Relaxed structures from a DFT study of interstitial O in amorphous In-Ga oxide (In:Ga = 1:2)

They can include metastable forms and reference structures, such as a clean host or a free molecule. Learned potentials proposed many of the starting structures, and made any amorphous part.

A periodic cell (Ga48In24O109), relaxed in r2SCAN:
181
Lattice="13.0655 0 0 0 13.0655 0 0 0 13.0655" pbc="T T T"
O 11.881 0.254 0.007
O 4.338 7.712 0.037
Ga 11.714 9.788 0.032
O 3.477 10.703 0.003
O 7.374 8.999 0.318
Ga 1.839 10.048 0.368
O 7.358 4.159 0.489
Ga 7.49 2.323 0.583
O 3.837 2.586 0.647
O 12.261 8.106 0.644
O 1.223 0.679 0.919
O 9.286 2.054 0.933
O 11.636 5.294 1.016
O 3.176 5.622 1.043
Ga 0.471 5.027 1.175
O 1.977 8.402 1.232
In 3.357 0.475 1.338
O 6.543 6.624 1.344
O 11.247 10.982 1.383
O 7.888 12.212 1.415
Ga 12.728 12.293 1.426
Ga 3.217 3.931 1.731
Ga 3.473 7.338 1.734
O 11.76 2.506 1.79
O 1.4 3.6 1.808
O 1.175 11.15 1.788
Ga 7.4 5.181 2.031
Ga 7.147 8.515 2.119
O 5.517 9.499 2.05
Ga 9.477 11.338 2.129
O 6.594 1.827 2.183
Ga 0.332 8.005 2.167
O 5.014 12.477 2.328
Ga 10.326 1.58 2.44
O 0.802 6.258 2.511
Ga 6.761 0.007 2.65
In 0.585 1.962 2.735
Ga 10.779 5.569 2.668
O 8.719 9.773 2.694
O 9.068 5.083 2.789
O 10.587 7.455 2.887
O 10.056 12.871 2.971
O 12.746 0.051 3.061
Ga 4.856 10.787 3.134
O 2.614 1.033 3.224
O 4.24 7.183 3.304
O 4.076 3.629 3.363
Ga 5.804 2.906 3.511
O 11.873 7.851 3.451
Ga 1.566 10.713 3.525
O 6.734 4.456 3.613
O 7.736 7.552 3.576
O 0.824 9.042 3.644
O 11.771 4.767 3.956
Ga 9.293 8.496 4.04
O 3.269 10.686 4.064
O 10.008 2.18 4.173
O 7.606 12.779 4.222
In 0.502 5.808 4.553
O 12.733 2.108 4.691
O 5.484 1.667 4.849
O 1.578 4.053 4.764
In 8.222 5.612 4.755
O 5.678 10.885 4.759
Ga 12.905 0.136 4.9
In 12.289 9.554 4.889
In 9.578 0.3 5.014
Ga 3.947 6.991 5.045
O 10.296 9.76 5.006
O 0.552 11.319 4.989
In 3.423 0.769 5.083
Ga 11.169 3.382 5.062
Ga 3.352 4.045 5.073
O 2.121 6.996 5.342
O 9.571 7.105 5.405
Ga 7.202 11.486 5.548
O 9.556 4.312 5.833
O 1.384 0.542 5.925
O 4.409 5.321 5.861
O 4.878 8.246 6.014
O 7.604 9.555 5.953
O 11.472 12.865 5.996
O 6.94 6.319 6.243
In 4.258 10.229 6.16
O 3.212 2.585 6.27
O 12.529 6.436 6.252
O 8.94 11.862 6.318
Ga 6.503 1.606 6.41
In 0.925 2.682 6.43
O 3.701 12.343 6.547
O 8.412 1.553 6.563
Ga 6.642 8.096 6.553
Ga 10.714 6.736 6.749
O 12.023 3.522 6.789
O 6.823 3.566 6.814
O 12.979 9.265 6.802
O 6.564 12.689 6.892
In 9.355 9.888 6.977
In 1.638 11.69 6.958
Ga 8.666 3.36 7.09
In 1.463 7.86 7.073
Ga 5.837 5.118 7.171
O 2.518 9.767 7.317
O 1.45 4.599 7.553
O 10.406 8.253 7.813
Ga 11.612 12.426 7.82
O 5.38 1.484 7.87
Ga 12.793 5.266 7.882
Ga 4.993 12.604 8.006
Ga 3.865 2.443 8.068
O 5.085 10.667 8.088
In 8.471 13.009 8.098
O 10.957 5.607 8.18
O 10.845 10.759 8.226
O 3.133 7.205 8.337
Ga 11.917 9.202 8.273
O 0.345 1.871 8.408
O 6.954 8.311 8.368
O 0.238 12.014 8.387
O 10.503 0.633 8.506
O 4.241 4.23 8.467
Ga 2.717 5.415 8.626
O 3.006 0.99 8.745
In 11.49 2.552 8.664
O 9.505 3.28 8.743
O 0.328 6.966 8.66
O 6.418 5.678 8.878
O 8.254 11.086 8.928
In 3.213 9.043 9.474
In 6.515 10.072 9.54
O 7.715 1.129 9.647
Ga 7.551 7.089 9.621
Ga 1.505 1.279 9.668
O 12.433 4.277 9.713
O 12.733 9.297 9.883
O 5.348 12.643 9.871
Ga 10.821 5.529 10.039
O 9.09 6.227 10.093
O 2.439 10.908 10.08
Ga 8.814 2.47 10.263
In 5.664 4.368 10.26
O 2.123 5.178 10.322
Ga 0.315 7.614 10.385
In 9.706 10.55 10.376
In 0.374 11.241 10.441
Ga 6.161 1.058 10.618
O 8.168 8.947 10.57
O 4.946 2.442 10.679
O 4.868 9.472 10.706
O 11.387 11.784 10.67
O 7.549 3.595 10.946
O 0.82 0.184 10.953
O 2.028 2.575 11.012
Ga 0.744 4.09 11.065
O 11.876 6.769 11.096
O 1.982 7.996 11.062
O 10.252 1.762 11.214
In 4.007 11.695 11.227
O 6.954 6.727 11.487
O 10.359 4.509 11.642
Ga 10.616 0.004 11.71
O 4.653 5.245 11.834
O 9.055 12.081 11.833
Ga 3.597 2.186 11.914
In 8.443 5.25 11.938
In 2.771 6.275 12.021
O 10.283 9.378 12.072
O 6.105 11.344 12.07
O 12.844 2.852 12.152
O 3.699 0.385 12.323
Ga 8.663 8.378 12.267
O 6.905 1.05 12.401
Ga 0.402 1.166 12.436
O 0.868 5.381 12.503
O 0.293 10.442 12.476
Ga 7.475 12.324 12.694
Ga 5.685 6.446 12.794
In 10.945 3.01 12.948
Ga 11.292 6.717 12.852
In 5.347 9.599 12.935
O 9.453 6.861 13.009

A periodic cell (Ga48In24O109), relaxed in HSE06:
181
Lattice="13.0655 0 0 0 13.0655 0 0 0 13.0655" pbc="T T T"
O 4.348 7.723 0.044
Ga 11.704 9.786 0.028
O 7.363 8.976 0.31
Ga 1.83 10.046 0.363
O 7.39 4.149 0.487
Ga 7.5 2.316 0.594
O 3.818 2.587 0.651
O 12.246 8.11 0.654
O 1.232 0.698 0.916
O 9.291 2.051 0.947
O 11.641 5.306 1.022
O 3.179 5.62 1.037
Ga 0.467 5.027 1.188
O 1.969 8.403 1.229
O 6.545 6.611 1.343
In 3.36 0.493 1.353
O 11.239 10.988 1.37
O 7.888 12.217 1.422
Ga 12.719 12.287 1.425
Ga 3.211 3.932 1.737
Ga 3.465 7.338 1.722
O 11.759 2.49 1.771
O 1.397 3.612 1.841
O 1.173 11.161 1.774
Ga 7.409 5.177 2.023
Ga 7.155 8.527 2.119
O 5.54 9.524 2.06
Ga 9.477 11.341 2.126
O 6.593 1.826 2.187
Ga 0.33 8.005 2.163
O 5.013 12.482 2.342
Ga 10.333 1.573 2.443
O 0.799 6.262 2.52
Ga 6.76 0.008 2.656
In 0.582 1.952 2.715
Ga 10.785 5.565 2.669
O 8.738 9.766 2.676
O 9.07 5.114 2.795
O 10.621 7.448 2.911
O 10.052 12.868 2.977
O 12.748 0.05 3.054
O 2.619 1.031 3.233
Ga 4.859 10.794 3.151
O 4.2 7.2 3.306
O 4.081 3.641 3.365
Ga 5.806 2.91 3.514
O 11.88 7.84 3.457
Ga 1.568 10.726 3.514
O 6.753 4.446 3.604
O 7.746 7.565 3.572
O 0.807 9.069 3.617
O 11.779 4.766 3.952
Ga 9.313 8.484 4.018
O 3.265 10.693 4.061
O 10.03 2.165 4.178
O 7.604 12.771 4.224
In 0.505 5.817 4.56
O 12.758 2.112 4.674
O 1.584 4.083 4.795
In 8.225 5.621 4.753
O 5.669 10.889 4.781
Ga 12.906 0.147 4.894
O 5.482 1.68 4.855
In 12.306 9.552 4.884
In 9.572 0.299 5.013
Ga 3.94 7.005 5.048
O 10.316 9.749 4.981
O 0.552 11.324 4.983
In 3.418 0.777 5.091
Ga 11.174 3.385 5.052
Ga 3.357 4.054 5.074
O 2.116 7.013 5.365
O 9.569 7.106 5.409
Ga 7.193 11.497 5.566
O 9.545 4.304 5.818
O 1.383 0.543 5.923
O 4.409 5.332 5.861
O 4.878 8.258 6.013
O 7.6 9.573 5.991
O 11.471 12.877 5.984
O 6.937 6.324 6.233
O 12.521 6.414 6.249
In 4.26 10.237 6.182
O 3.207 2.59 6.259
O 8.939 11.868 6.32
Ga 6.502 1.613 6.414
In 0.922 2.688 6.422
O 8.409 1.553 6.561
Ga 6.641 8.099 6.553
O 3.696 12.358 6.553
Ga 10.72 6.741 6.747
O 12.019 3.509 6.773
O 6.825 3.568 6.82
O 12.982 9.239 6.786
In 9.387 9.893 6.929
In 1.638 11.697 6.942
O 6.574 12.711 6.899
Ga 8.667 3.357 7.081
In 1.489 7.883 7.093
Ga 5.845 5.122 7.166
O 2.521 9.789 7.32
O 1.444 4.587 7.571
O 10.42 8.27 7.787
Ga 11.614 12.431 7.805
O 5.367 1.492 7.862
Ga 12.797 5.275 7.877
Ga 5.003 12.618 8.009
Ga 3.857 2.457 8.054
O 5.12 10.696 8.071
In 8.478 13.01 8.101
O 10.967 5.617 8.183
O 10.842 10.768 8.195
Ga 11.92 9.228 8.257
O 0.334 1.87 8.397
O 3.126 7.214 8.376
O 6.939 8.282 8.373
O 0.236 11.992 8.369
O 10.509 0.637 8.494
O 4.23 4.234 8.472
In 11.489 2.558 8.635
Ga 2.702 5.416 8.64
O 9.508 3.266 8.732
O 0.359 6.953 8.655
O 2.994 1.027 8.75
O 6.412 5.663 8.879
O 8.245 11.112 8.961
In 3.199 9.017 9.546
In 6.522 10.045 9.505
O 7.707 1.133 9.639
Ga 7.55 7.065 9.62
Ga 1.49 1.288 9.663
O 12.424 4.266 9.712
O 12.753 9.29 9.855
O 5.316 12.67 9.883
Ga 10.824 5.516 10.043
O 9.093 6.213 10.087
O 2.436 10.878 10.124
Ga 8.809 2.468 10.255
In 5.656 4.364 10.261
O 2.124 5.142 10.335
Ga 0.307 7.604 10.373
In 9.678 10.554 10.394
In 0.367 11.236 10.435
Ga 6.161 1.065 10.623
O 8.168 8.946 10.562
O 4.95 2.451 10.713
O 4.885 9.487 10.695
O 11.372 11.766 10.66
O 0.808 0.176 10.934
O 7.548 3.604 10.926
O 2.009 2.549 11.042
Ga 0.728 4.074 11.072
O 11.883 6.754 11.101
O 1.972 7.951 11.073
O 10.22 1.741 11.229
In 4.013 11.694 11.239
O 6.973 6.726 11.488
O 10.351 4.49 11.644
Ga 10.617 13.055 11.708
O 4.667 5.28 11.817
Ga 3.588 2.165 11.921
In 8.447 5.24 11.928
O 9.059 12.071 11.858
In 2.765 6.239 12.024
O 12.822 2.828 12.137
O 10.274 9.373 12.069
O 6.087 11.361 12.107
O 3.694 0.373 12.348
Ga 8.654 8.366 12.255
O 6.92 1.054 12.399
Ga 0.413 1.156 12.426
O 0.875 5.348 12.515
O 0.285 10.423 12.465
Ga 7.473 12.328 12.702
Ga 5.695 6.47 12.789
In 10.935 2.984 12.934
Ga 11.291 6.721 12.855
O 9.455 6.854 12.986
In 5.346 9.611 12.95
O 11.898 0.23 13.056
O 3.47 10.677 13.051

A periodic cell (Ga48In24O109, charge -1, net moment 1 μB), relaxed in r2SCAN:
181
Lattice="13.0655 0 0 0 13.0655 0 0 0 13.0655" pbc="T T T"
O 11.888 0.277 0.023
O 4.292 7.606 0.139
O 7.396 9.037 0.265
Ga 1.839 10.088 0.425
O 7.747 4.051 0.535
O 12.207 8.1 0.514
Ga 7.627 2.223 0.622
O 3.729 2.607 0.676
O 1.207 0.777 0.947
O 9.421 1.865 0.913
O 11.69 5.278 1.059
O 2.64 5.791 1.05
Ga 0.668 5.234 1.213
O 5.198 4.74 1.256
O 6.793 6.658 1.286
O 11.305 10.999 1.317
In 3.319 0.514 1.372
O 7.863 12.155 1.401
Ga 12.783 12.32 1.44
O 1.895 8.643 1.565
Ga 3.374 4.122 1.718
O 11.814 2.532 1.808
Ga 3.262 7.425 1.787
O 1.307 11.309 1.805
O 1.487 3.754 1.933
Ga 7.468 5.118 2.017
Ga 9.512 11.3 2.034
Ga 7.26 8.475 2.067
O 5.585 9.424 2.05
O 6.616 1.773 2.174
Ga 12.725 8.053 2.308
O 4.955 12.41 2.327
Ga 10.489 1.451 2.438
O 8.914 9.658 2.499
O 0.525 6.466 2.627
Ga 6.713 13.005 2.637
In 0.635 2.078 2.739
Ga 10.886 5.67 2.718
O 9.154 5.195 2.809
O 12.66 0.143 3.049
O 11.018 7.516 2.977
O 10.052 12.776 2.972
Ga 4.815 10.68 3.101
O 4.128 6.831 3.227
O 2.568 1.004 3.28
O 4.066 3.566 3.425
Ga 1.549 10.448 3.427
Ga 5.814 2.912 3.467
O 0.057 9.346 3.534
O 6.84 4.396 3.62
O 7.858 7.622 3.594
Ga 9.566 8.405 3.86
O 11.802 4.749 4.014
O 3.249 10.182 3.96
O 10.108 2.07 4.177
O 7.59 12.716 4.199
In 0.529 5.794 4.6
O 12.786 2.121 4.727
In 8.258 5.663 4.724
O 5.563 10.985 4.746
O 5.494 1.663 4.831
O 1.616 4.081 4.829
Ga 13.05 0.205 4.867
O 0.882 11.437 4.935
In 9.548 0.242 4.978
Ga 3.913 7.008 4.992
O 10.221 9.76 4.993
In 3.434 0.85 5.12
Ga 11.159 3.376 5.072
Ga 3.399 4.053 5.097
In 12.132 10.333 5.115
O 2.085 7.16 5.255
O 9.643 7.108 5.354
Ga 7.134 11.489 5.554
O 9.527 4.267 5.782
O 4.376 5.38 5.91
O 4.871 8.256 5.93
O 11.619 12.481 5.853
O 1.405 0.645 6.035
O 7.482 9.645 6.043
In 4.213 10.217 6.142
O 6.958 6.343 6.214
O 3.249 2.636 6.334
O 12.561 6.514 6.256
O 8.937 11.869 6.324
Ga 6.473 1.629 6.408
O 8.371 1.552 6.525
In 0.934 2.758 6.49
Ga 6.607 8.104 6.549
O 3.718 12.364 6.529
Ga 10.743 6.806 6.716
O 12.004 3.535 6.797
O 6.791 3.577 6.82
O 12.913 9.427 6.8
O 6.55 12.687 6.908
In 1.374 7.957 7.002
In 9.303 9.862 6.954
In 1.705 11.798 7.037
Ga 8.641 3.357 7.059
Ga 5.848 5.154 7.15
O 2.486 9.815 7.32
O 1.399 4.717 7.536
O 10.371 8.274 7.819
Ga 11.618 12.39 7.803
O 5.375 1.486 7.884
Ga 12.758 5.356 7.91
Ga 4.987 12.605 8.027
Ga 3.883 2.472 8.146
O 10.906 5.648 8.128
O 5.033 10.666 8.107
In 8.448 13.019 8.074
O 10.805 10.759 8.231
O 10.516 0.682 8.266
O 3.027 7.27 8.301
Ga 11.913 9.168 8.303
O 6.889 8.302 8.365
O 0.242 12.085 8.405
O 0.354 1.978 8.484
O 4.176 4.26 8.543
Ga 2.703 5.467 8.615
O 0.154 7.196 8.611
In 11.47 2.592 8.672
O 9.474 3.285 8.715
O 2.993 1.001 8.757
O 6.362 5.7 8.849
O 8.223 11.095 8.961
In 3.191 9.104 9.437
O 7.719 1.114 9.647
In 6.488 10.053 9.56
Ga 1.526 1.363 9.719
O 12.36 4.36 9.688
Ga 7.465 7.091 9.668
O 12.658 9.416 9.944
O 5.338 12.667 9.892
Ga 10.769 5.615 9.994
O 9.003 6.18 10.08
O 2.451 10.981 10.056
Ga 8.776 2.493 10.242
O 1.91 5.353 10.246
In 9.751 10.673 10.319
In 5.656 4.483 10.351
Ga 0.27 7.711 10.389
In 0.382 11.329 10.457
Ga 6.16 1.09 10.633
O 8.07 8.817 10.575
O 11.39 11.981 10.599
O 4.962 2.483 10.694
O 4.845 9.397 10.697
O 0.894 0.239 11.005
O 2.059 2.705 10.989
O 7.545 3.607 10.954
Ga 0.669 4.152 11.049
O 11.792 6.892 11.002
O 1.929 8.103 11.069
O 10.258 1.866 11.175
In 4.01 11.718 11.268
O 6.678 6.375 11.471
Ga 10.594 0.115 11.745
O 10.46 4.711 11.754
O 4.366 5.136 11.847
O 9.063 12.136 11.831
Ga 3.6 2.255 11.936
In 8.434 5.282 11.969
In 2.646 6.343 11.98
O 10.271 9.519 11.979
O 6.106 11.274 12.032
O 12.795 2.861 12.079
O 3.699 0.424 12.348
Ga 8.739 8.464 12.263
O 6.923 1.025 12.41
O 0.672 5.47 12.442
Ga 0.372 1.212 12.461
O 0.321 10.516 12.49
Ga 7.453 12.279 12.675
Ga 11.295 6.544 12.767
In 5.343 9.476 12.903
In 10.97 3.144 13.035
Ga 5.528 6.178 13.002
O 9.468 6.93 12.96
Ga 11.737 9.808 13.013
O 3.502 10.625 13.031

A periodic cell (Ga48In24O109, charge -1, net moment 1 μB), relaxed in HSE06:
181
Lattice="13.0655 0 0 0 13.0655 0 0 0 13.0655" pbc="T T T"
O 11.891 0.261 0.007
O 4.299 7.619 0.156
O 7.394 9.042 0.252
Ga 1.821 10.073 0.413
O 7.721 4.068 0.527
O 12.189 8.11 0.518
Ga 7.613 2.24 0.626
O 3.704 2.594 0.674
O 1.204 0.775 0.94
O 9.403 1.901 0.932
O 11.699 5.296 1.06
O 2.639 5.776 1.056
Ga 0.66 5.224 1.223
O 5.168 4.737 1.251
O 6.803 6.666 1.286
O 11.29 11.009 1.302
In 3.315 0.524 1.381
O 7.865 12.175 1.41
Ga 12.769 12.317 1.436
O 1.857 8.611 1.529
Ga 3.345 4.095 1.722
O 11.804 2.515 1.792
Ga 3.245 7.418 1.779
O 1.287 11.295 1.788
O 1.469 3.747 1.952
Ga 7.507 5.146 2.01
Ga 9.508 11.312 2.034
Ga 7.27 8.481 2.056
O 5.614 9.454 2.057
O 6.612 1.784 2.18
Ga 12.769 8.06 2.294
O 4.955 12.42 2.345
Ga 10.464 1.471 2.442
O 8.924 9.667 2.491
O 0.528 6.458 2.639
Ga 6.71 13.017 2.642
In 0.62 2.057 2.718
Ga 10.909 5.688 2.722
O 9.178 5.213 2.811
O 12.676 0.125 3.049
O 11.05 7.528 2.974
O 10.049 12.79 2.971
Ga 4.826 10.688 3.115
O 4.103 6.877 3.237
O 2.575 1.008 3.282
O 4.073 3.591 3.428
Ga 1.551 10.481 3.426
Ga 5.822 2.934 3.47
O 0.079 9.356 3.527
O 6.861 4.411 3.599
O 7.887 7.627 3.577
Ga 9.59 8.405 3.836
O 3.248 10.206 3.945
O 11.809 4.756 4.016
O 10.117 2.063 4.189
O 7.583 12.71 4.202
In 0.531 5.804 4.611
O 12.802 2.122 4.705
In 8.273 5.678 4.718
O 5.494 1.687 4.834
O 5.564 10.969 4.768
Ga 13.045 0.212 4.867
O 1.623 4.109 4.857
O 0.883 11.441 4.942
In 9.535 0.239 4.971
Ga 3.91 7.019 5.002
O 10.251 9.765 4.965
In 3.43 0.86 5.12
Ga 11.157 3.384 5.062
Ga 3.403 4.064 5.102
In 12.16 10.32 5.112
O 9.666 7.109 5.344
O 2.087 7.156 5.294
Ga 7.127 11.495 5.569
O 9.52 4.268 5.774
O 11.622 12.476 5.848
O 4.389 5.385 5.909
O 4.871 8.266 5.938
O 1.402 0.65 6.03
O 7.491 9.651 6.074
O 6.969 6.353 6.204
In 4.215 10.223 6.163
O 3.244 2.638 6.321
O 12.566 6.5 6.264
O 8.936 11.874 6.323
Ga 6.473 1.636 6.408
O 8.37 1.552 6.524
In 0.928 2.762 6.476
O 3.715 12.379 6.528
Ga 6.606 8.108 6.553
Ga 10.758 6.802 6.713
O 11.997 3.514 6.776
O 6.799 3.579 6.82
O 12.914 9.406 6.793
In 9.341 9.864 6.898
O 6.559 12.708 6.908
In 1.393 7.973 7.026
In 1.71 11.81 7.028
Ga 8.645 3.353 7.051
Ga 5.869 5.16 7.141
O 2.491 9.832 7.329
O 1.395 4.697 7.559
O 10.384 8.285 7.79
Ga 11.616 12.387 7.791
O 5.364 1.494 7.873
Ga 12.772 5.369 7.924
Ga 4.997 12.619 8.028
Ga 3.872 2.478 8.129
O 10.923 5.653 8.135
O 5.066 10.695 8.085
In 8.452 13.022 8.074
O 10.79 10.762 8.217
O 10.519 0.676 8.267
O 3.02 7.275 8.338
Ga 11.906 9.195 8.294
O 6.858 8.27 8.372
O 0.237 12.054 8.387
O 0.342 1.97 8.468
In 11.47 2.595 8.636
O 4.162 4.253 8.553
Ga 2.695 5.461 8.629
O 0.189 7.172 8.616
O 9.479 3.267 8.707
O 2.979 1.024 8.755
O 6.36 5.678 8.852
O 8.203 11.127 8.993
In 3.172 9.078 9.5
In 6.489 10.027 9.517
O 7.709 1.119 9.638
Ga 1.509 1.366 9.709
O 12.353 4.344 9.689
Ga 7.462 7.073 9.674
O 12.676 9.402 9.92
O 5.309 12.689 9.901
Ga 10.773 5.601 10.002
O 9.01 6.171 10.073
O 2.443 10.951 10.094
Ga 8.772 2.49 10.237
O 1.924 5.311 10.264
In 9.719 10.679 10.329
In 5.648 4.475 10.352
Ga 0.264 7.7 10.385
In 0.374 11.321 10.45
Ga 6.158 1.094 10.636
O 8.069 8.818 10.555
O 11.373 11.956 10.596
O 4.963 2.486 10.729
O 4.857 9.428 10.688
O 7.543 3.614 10.936
O 0.87 0.231 10.981
O 2.038 2.672 11.012
O 11.805 6.866 11.013
Ga 0.658 4.134 11.055
O 1.924 8.058 11.08
O 10.223 1.846 11.198
In 4.015 11.708 11.278
O 6.704 6.394 11.468
Ga 10.591 0.098 11.739
O 10.447 4.692 11.761
O 4.401 5.18 11.846
O 9.057 12.129 11.85
Ga 3.586 2.219 11.939
In 8.435 5.274 11.955
In 2.643 6.305 11.989
O 10.262 9.514 11.963
O 12.778 2.837 12.069
O 6.073 11.305 12.087
Ga 8.725 8.46 12.245
O 3.68 0.4 12.367
O 6.932 1.037 12.409
Ga 0.374 1.197 12.449
O 0.691 5.433 12.453
O 0.306 10.495 12.474
Ga 7.446 12.292 12.687
Ga 11.286 6.557 12.776
O 9.462 6.928 12.933
In 5.343 9.495 12.922
In 10.962 3.117 13.017
Ga 5.548 6.215 13
Ga 11.718 9.81 13.007
O 3.484 10.593 13.018

A periodic cell (Ga48In24O109, charge -2), relaxed in r2SCAN:
181
Lattice="13.0655 0 0 0 13.0655 0 0 0 13.0655" pbc="T T T"
O 11.891 0.284 0.015
O 4.321 7.619 0.14
O 7.447 9.153 0.264
Ga 1.869 10.114 0.425
O 12.218 8.104 0.528
Ga 7.667 2.214 0.642
O 7.838 4.028 0.584
O 3.674 2.578 0.666
O 1.201 0.774 0.94
O 9.465 1.805 0.911
O 11.683 5.286 1.078
O 2.677 5.841 1.063
Ga 0.72 5.25 1.245
O 6.922 6.727 1.194
O 5.304 4.765 1.292
O 11.32 11.006 1.304
In 3.32 0.526 1.364
O 7.871 12.14 1.399
Ga 12.801 12.336 1.433
Ga 3.541 4.166 1.659
O 2.045 8.777 1.692
O 11.837 2.557 1.812
Ga 3.34 7.462 1.809
O 1.3 11.316 1.804
O 1.566 3.792 1.95
Ga 7.188 5.084 2.003
Ga 7.273 8.452 2.036
O 5.585 9.418 2.035
Ga 9.521 11.285 2.026
O 6.634 1.753 2.184
Ga 12.583 8.009 2.346
O 4.956 12.401 2.329
Ga 10.566 1.405 2.441
O 8.942 9.643 2.499
O 0.535 6.51 2.626
Ga 6.718 12.986 2.635
In 0.674 2.126 2.727
Ga 10.768 5.612 2.694
O 9.024 5.217 2.776
O 12.613 0.196 3.015
O 10.927 7.464 2.999
O 10.052 12.747 2.984
Ga 4.819 10.663 3.101
O 2.55 0.98 3.28
O 4.182 6.882 3.265
O 4.062 3.522 3.422
Ga 1.571 10.314 3.352
Ga 5.805 2.871 3.483
O 0.01 9.313 3.514
O 7.79 7.679 3.646
O 6.803 4.358 3.696
Ga 9.512 8.408 3.896
O 11.762 4.753 3.992
O 3.258 10.199 3.998
O 10.136 2.05 4.168
O 7.592 12.704 4.201
In 0.5 5.796 4.581
O 12.807 2.127 4.717
In 8.225 5.666 4.689
O 5.583 10.964 4.743
Ga 13.062 0.201 4.825
O 5.486 1.612 4.836
O 1.601 4.097 4.837
O 0.876 11.414 4.862
In 9.544 0.239 4.976
Ga 3.913 7.008 5.019
O 10.22 9.75 5.012
In 3.426 0.833 5.116
Ga 11.152 3.376 5.066
Ga 3.39 4.049 5.072
In 12.128 10.343 5.092
O 2.075 7.156 5.25
O 9.584 7.119 5.392
Ga 7.14 11.483 5.562
O 9.516 4.266 5.766
O 11.632 12.484 5.836
O 4.355 5.367 5.919
O 1.399 0.621 6.019
O 4.866 8.245 5.981
O 7.48 9.647 6.079
In 4.228 10.215 6.144
O 6.944 6.326 6.213
O 12.532 6.502 6.243
O 3.233 2.632 6.32
O 8.943 11.87 6.331
Ga 6.468 1.617 6.408
O 8.367 1.549 6.517
In 0.928 2.751 6.482
O 3.71 12.351 6.531
Ga 6.617 8.088 6.559
Ga 10.718 6.799 6.72
O 11.995 3.534 6.793
O 6.777 3.561 6.827
O 12.926 9.442 6.781
O 6.551 12.677 6.918
Ga 8.63 3.361 7.044
In 1.377 7.953 6.995
In 9.308 9.863 6.973
In 1.675 11.751 6.971
Ga 5.835 5.142 7.151
O 2.492 9.801 7.314
O 1.382 4.712 7.546
O 10.382 8.275 7.826
Ga 11.63 12.392 7.787
O 5.358 1.481 7.87
Ga 12.739 5.349 7.901
Ga 4.976 12.605 8.028
Ga 3.875 2.479 8.134
O 10.893 5.647 8.136
O 5.036 10.664 8.119
In 8.448 13.024 8.079
O 10.824 10.76 8.228
O 10.518 0.677 8.252
O 3.014 7.265 8.31
Ga 11.933 9.161 8.29
O 6.897 8.281 8.378
O 0.256 12.079 8.384
O 0.34 1.967 8.469
O 4.154 4.26 8.551
Ga 2.684 5.461 8.631
O 0.136 7.211 8.587
In 11.457 2.589 8.677
O 9.461 3.281 8.702
O 2.99 1.015 8.758
O 6.36 5.679 8.847
O 8.239 11.092 8.96
In 3.204 9.107 9.431
O 7.717 1.127 9.647
In 6.505 10.04 9.561
Ga 1.52 1.377 9.709
O 12.342 4.352 9.691
Ga 7.454 7.068 9.694
O 12.677 9.417 9.932
O 5.341 12.685 9.886
Ga 10.758 5.612 10.007
O 2.461 10.981 10.05
O 8.996 6.166 10.108
Ga 8.768 2.515 10.246
O 1.844 5.403 10.245
In 9.777 10.681 10.312
In 5.662 4.497 10.382
Ga 0.286 7.703 10.371
In 0.396 11.334 10.442
O 8.077 8.811 10.581
O 11.406 11.998 10.593
Ga 6.166 1.095 10.652
O 4.97 2.49 10.703
O 4.858 9.385 10.689
O 0.891 0.251 10.995
O 2.053 2.727 10.97
O 7.554 3.622 10.982
O 11.816 6.883 10.996
O 10.267 1.877 11.149
Ga 0.657 4.168 11.063
O 1.931 8.121 11.072
In 4.022 11.724 11.254
O 6.658 6.346 11.47
Ga 10.598 0.13 11.739
O 10.461 4.723 11.774
O 4.321 5.155 11.819
O 9.074 12.139 11.819
Ga 3.592 2.26 11.93
In 8.428 5.308 12.042
In 2.646 6.366 11.987
O 10.305 9.53 11.962
O 6.117 11.281 12
O 12.789 2.869 12.085
O 3.692 0.421 12.328
Ga 8.758 8.494 12.273
O 6.944 1.019 12.421
Ga 0.372 1.222 12.455
O 0.673 5.478 12.473
O 0.35 10.503 12.476
Ga 7.465 12.268 12.672
Ga 11.32 6.53 12.762
O 9.509 6.966 12.943
In 5.372 9.474 12.889
Ga 11.763 9.812 13.008
O 3.527 10.636 13.008
In 10.963 3.156 13.054
Ga 5.509 6.128 13.056
